Relaxed structures from a DFT study of the reaction SiH2* → Si* + H2(g) (elimination from an adsorbed fragment; the group's H leaves with one of its own H atoms) bridging neighbouring atoms of two dimers in one row (Ge and Ge) on otherwise H-covered Ge(001)-2×1

They can include metastable forms and reference structures, such as a clean host or a free molecule. Learned potentials proposed many of the starting structures, and made any amorphous part.

A slab (Ge112H48Si), relaxed in r2SCAN+rVV10 with the first 64 atoms held:
161
Lattice="16.001 0 0 0 16.001 0 0 0 27.5" pbc="T T F"
H 2 0.829 6
H 6 0.829 6
H 10.001 0.829 6
H 14.001 0.829 6
H 2 3.171 6
H 6 3.171 6
H 10.001 3.171 6
H 14.001 3.171 6
H 2 4.829 6
H 6 4.829 6
H 10.001 4.829 6
H 14.001 4.829 6
H 2 7.171 6
H 6 7.171 6
H 10.001 7.171 6
H 14.001 7.171 6
H 2 8.83 6
H 6 8.83 6
H 10.001 8.83 6
H 14.001 8.83 6
H 2 11.172 6
H 6 11.172 6
H 10.001 11.172 6
H 14.001 11.172 6
H 2 12.83 6
H 6 12.83 6
H 10.001 12.83 6
H 14.001 12.83 6
H 2 15.172 6
H 6 15.172 6
H 10.001 15.172 6
H 14.001 15.172 6
Ge 2 2 7
Ge 6 2 7
Ge 10.001 2 7
Ge 14.001 2 7
Ge 2 6 7
Ge 6 6 7
Ge 10.001 6 7
Ge 14.001 6 7
Ge 2 10.001 7
Ge 6 10.001 7
Ge 10.001 10.001 7
Ge 14.001 10.001 7
Ge 2 14.001 7
Ge 6 14.001 7
Ge 10.001 14.001 7
Ge 14.001 14.001 7
Ge 0 2 8.414
Ge 4 2 8.414
Ge 8.001 2 8.414
Ge 12.001 2 8.414
Ge 0 6 8.414
Ge 4 6 8.414
Ge 8.001 6 8.414
Ge 12.001 6 8.414
Ge 0 10.001 8.414
Ge 4 10.001 8.414
Ge 8.001 10.001 8.414
Ge 12.001 10.001 8.414
Ge 0 14.001 8.414
Ge 4 14.001 8.414
Ge 8.001 14.001 8.414
Ge 12.001 14.001 8.414
Ge 15.96 -0.001 9.827
Ge 4.033 4.004 9.831
Ge 7.967 4.003 9.831
Ge 12.01 4.008 9.842
Ge 15.96 4.002 9.826
Ge 4.026 7.993 9.812
Ge 7.97 7.996 9.815
Ge 12.057 7.985 9.804
Ge 15.978 7.998 9.819
Ge 4.027 12.008 9.812
Ge 7.971 12.005 9.815
Ge 12.057 12.016 9.803
Ge 15.978 12.004 9.819
Ge 4.033 15.997 9.831
Ge 7.967 15.998 9.831
Ge 12.01 15.993 9.842
Ge 1.994 0.001 11.15
Ge 1.994 3.999 11.15
Ge 2.005 8 11.15
Ge 10.025 7.958 11.103
Ge 2.005 12.001 11.149
Ge 10.025 12.043 11.103
Ge 9.975 4.022 11.196
Ge 9.976 15.98 11.196
Ge 6.006 4.008 11.341
Ge 13.988 4.004 11.331
Ge 5.99 7.983 11.298
Ge 14.014 7.992 11.314
Ge 5.991 12.018 11.298
Ge 14.014 12.009 11.314
Ge 6.006 15.993 11.341
Ge 13.988 15.997 11.331
Ge 10.124 10.001 12.348
Ge 1.992 2 12.515
Ge 9.985 2 12.534
Ge 1.99 6 12.513
Ge 2.026 10.001 12.512
Ge 1.991 14.001 12.512
Ge 9.958 6.039 12.583
Ge 9.958 13.962 12.583
Ge 5.989 10 12.701
Ge 5.997 2 12.796
Ge 13.988 2 12.792
Ge 6.004 6.017 12.815
Ge 13.985 6.007 12.798
Ge 14.039 10.001 12.754
Ge 6.004 13.984 12.815
Ge 13.985 13.994 12.798
Ge 8.196 10.001 13.747
Ge 11.918 10 14.004
Ge 0.11 2 14.075
Ge 3.874 2 14.076
Ge 8.108 2.001 14.098
Ge 11.87 2 14.091
Ge 0.111 6.004 14.077
Ge 3.872 6 14.071
Ge 11.866 6.02 14.107
Ge 0.139 10.001 14.061
Ge 3.913 10.001 14.072
Ge 0.112 13.997 14.077
Ge 3.872 14 14.071
Ge 11.866 13.981 14.108
Ge 8.082 6.084 14.208
Ge 8.082 13.918 14.208
Ge 0.746 -0.001 15.335
Ge 3.24 -0.002 15.335
Ge 0.745 4.001 15.336
Ge 3.24 4.001 15.335
Ge 0.761 8.005 15.331
Ge 3.257 8.003 15.331
Ge 11.24 8.062 15.317
Ge 11.239 11.939 15.317
Ge 0.761 11.996 15.332
Ge 3.257 11.998 15.332
Ge 8.74 4.01 15.377
Ge 11.238 4.006 15.355
Ge 8.744 8.238 15.359
Ge 8.744 11.763 15.359
Ge 8.74 15.991 15.377
Ge 11.239 15.995 15.355
H 8.233 0.045 16.829
H 11.781 0.003 16.795
H 0.211 4.001 16.778
H 3.777 4.004 16.777
H 8.234 3.954 16.83
H 11.78 3.999 16.795
H 0.224 8.017 16.773
H 3.793 8.001 16.774
H 11.799 8.121 16.75
H 11.798 11.882 16.75
H 0.224 11.983 16.773
H 3.793 12.001 16.774
H 0.21 15.999 16.778
H 3.778 15.998 16.777
H 6.514 10.001 16.863
Si 8.005 10.001 16.899
H 8.435 10.001 18.327

A slab (Ge112H46Si), relaxed in r2SCAN+rVV10 with the first 64 atoms held:
159
Lattice="16.001 0 0 0 16.001 0 0 0 27.5" pbc="T T F"
H 2 0.829 6
H 6 0.829 6
H 10.001 0.829 6
H 14.001 0.829 6
H 2 3.171 6
H 6 3.171 6
H 10.001 3.171 6
H 14.001 3.171 6
H 2 4.829 6
H 6 4.829 6
H 10.001 4.829 6
H 14.001 4.829 6
H 2 7.171 6
H 6 7.171 6
H 10.001 7.171 6
H 14.001 7.171 6
H 2 8.83 6
H 6 8.83 6
H 10.001 8.83 6
H 14.001 8.83 6
H 2 11.172 6
H 6 11.172 6
H 10.001 11.172 6
H 14.001 11.172 6
H 2 12.83 6
H 6 12.83 6
H 10.001 12.83 6
H 14.001 12.83 6
H 2 15.172 6
H 6 15.172 6
H 10.001 15.172 6
H 14.001 15.172 6
Ge 2 2 7
Ge 6 2 7
Ge 10.001 2 7
Ge 14.001 2 7
Ge 2 6 7
Ge 6 6 7
Ge 10.001 6 7
Ge 14.001 6 7
Ge 2 10.001 7
Ge 6 10.001 7
Ge 10.001 10.001 7
Ge 14.001 10.001 7
Ge 2 14.001 7
Ge 6 14.001 7
Ge 10.001 14.001 7
Ge 14.001 14.001 7
Ge 0 2 8.414
Ge 4 2 8.414
Ge 8.001 2 8.414
Ge 12.001 2 8.414
Ge 0 6 8.414
Ge 4 6 8.414
Ge 8.001 6 8.414
Ge 12.001 6 8.414
Ge 0 10.001 8.414
Ge 4 10.001 8.414
Ge 8.001 10.001 8.414
Ge 12.001 10.001 8.414
Ge 0 14.001 8.414
Ge 4 14.001 8.414
Ge 8.001 14.001 8.414
Ge 12.001 14.001 8.414
Ge 15.969 0.001 9.823
Ge 4.039 4.004 9.83
Ge 7.97 4.003 9.829
Ge 12.02 4.006 9.837
Ge 15.968 4 9.823
Ge 4.015 7.99 9.805
Ge 7.971 7.999 9.818
Ge 12.04 7.996 9.82
Ge 15.973 7.998 9.817
Ge 4.016 12.011 9.805
Ge 7.971 12.002 9.818
Ge 12.041 12.005 9.819
Ge 15.974 12.003 9.817
Ge 4.039 15.998 9.831
Ge 7.97 15.999 9.83
Ge 12.021 15.995 9.837
Ge 2.001 0.001 11.149
Ge 2.001 4 11.149
Ge 2 8 11.148
Ge 10.006 7.983 11.144
Ge 2 12.002 11.149
Ge 10.007 12.018 11.143
Ge 9.986 4.017 11.183
Ge 9.986 15.985 11.183
Ge 14.001 0.001 11.324
Ge 6.012 4.008 11.34
Ge 14 4 11.323
Ge 5.98 7.974 11.278
Ge 14.012 7.994 11.313
Ge 5.98 12.028 11.278
Ge 14.013 12.008 11.313
Ge 6.012 15.993 11.341
Ge 2 2.001 12.513
Ge 9.992 2.001 12.527
Ge 2.001 6 12.511
Ge 2.028 10.001 12.509
Ge 10.111 10.001 12.47
Ge 2.001 14.002 12.511
Ge 9.98 6.028 12.568
Ge 9.981 13.973 12.568
Ge 5.951 10.001 12.653
Ge 6.005 2.001 12.794
Ge 13.997 2 12.788
Ge 6.011 6.019 12.809
Ge 14.004 5.999 12.784
Ge 14.051 10.001 12.754
Ge 6.012 13.982 12.809
Ge 14.005 14.002 12.785
Ge 8.089 10 13.828
Ge 0.117 2.001 14.073
Ge 3.882 2 14.073
Ge 8.118 2.001 14.094
Ge 11.878 2.001 14.082
Ge 0.123 6.003 14.074
Ge 3.882 6.002 14.07
Ge 11.894 6.004 14.089
Ge 0.147 10.001 14.062
Ge 3.917 10.001 14.068
Ge 11.957 10 14.057
Ge 0.124 13.998 14.075
Ge 3.882 13.999 14.07
Ge 11.893 13.997 14.089
Ge 8.105 6.089 14.175
Ge 8.106 13.913 14.174
Ge 0.755 0 15.334
Ge 3.25 -0.001 15.333
Ge 0.753 4.001 15.334
Ge 3.249 4.002 15.333
Ge 11.247 4.004 15.344
Ge 0.77 8.005 15.329
Ge 3.267 8.006 15.329
Ge 11.295 8.03 15.324
Ge 0.771 11.997 15.33
Ge 3.268 11.996 15.329
Ge 11.294 11.971 15.323
Ge 11.247 15.999 15.345
Ge 8.748 4.019 15.361
Ge 8.747 15.982 15.361
Ge 8.794 8.147 15.452
Ge 8.795 11.854 15.45
Si 7.422 10.001 16.241
H 8.241 0.027 16.813
H 11.79 0.003 16.784
H 0.218 4.002 16.776
H 3.786 4.004 16.774
H 8.243 3.973 16.815
H 11.79 3.999 16.784
H 0.233 8.015 16.77
H 3.802 8.009 16.77
H 11.852 8.055 16.759
H 11.851 11.948 16.759
H 0.234 11.985 16.771
H 3.803 11.994 16.77
H 0.219 15.999 16.776
H 3.787 15.999 16.775
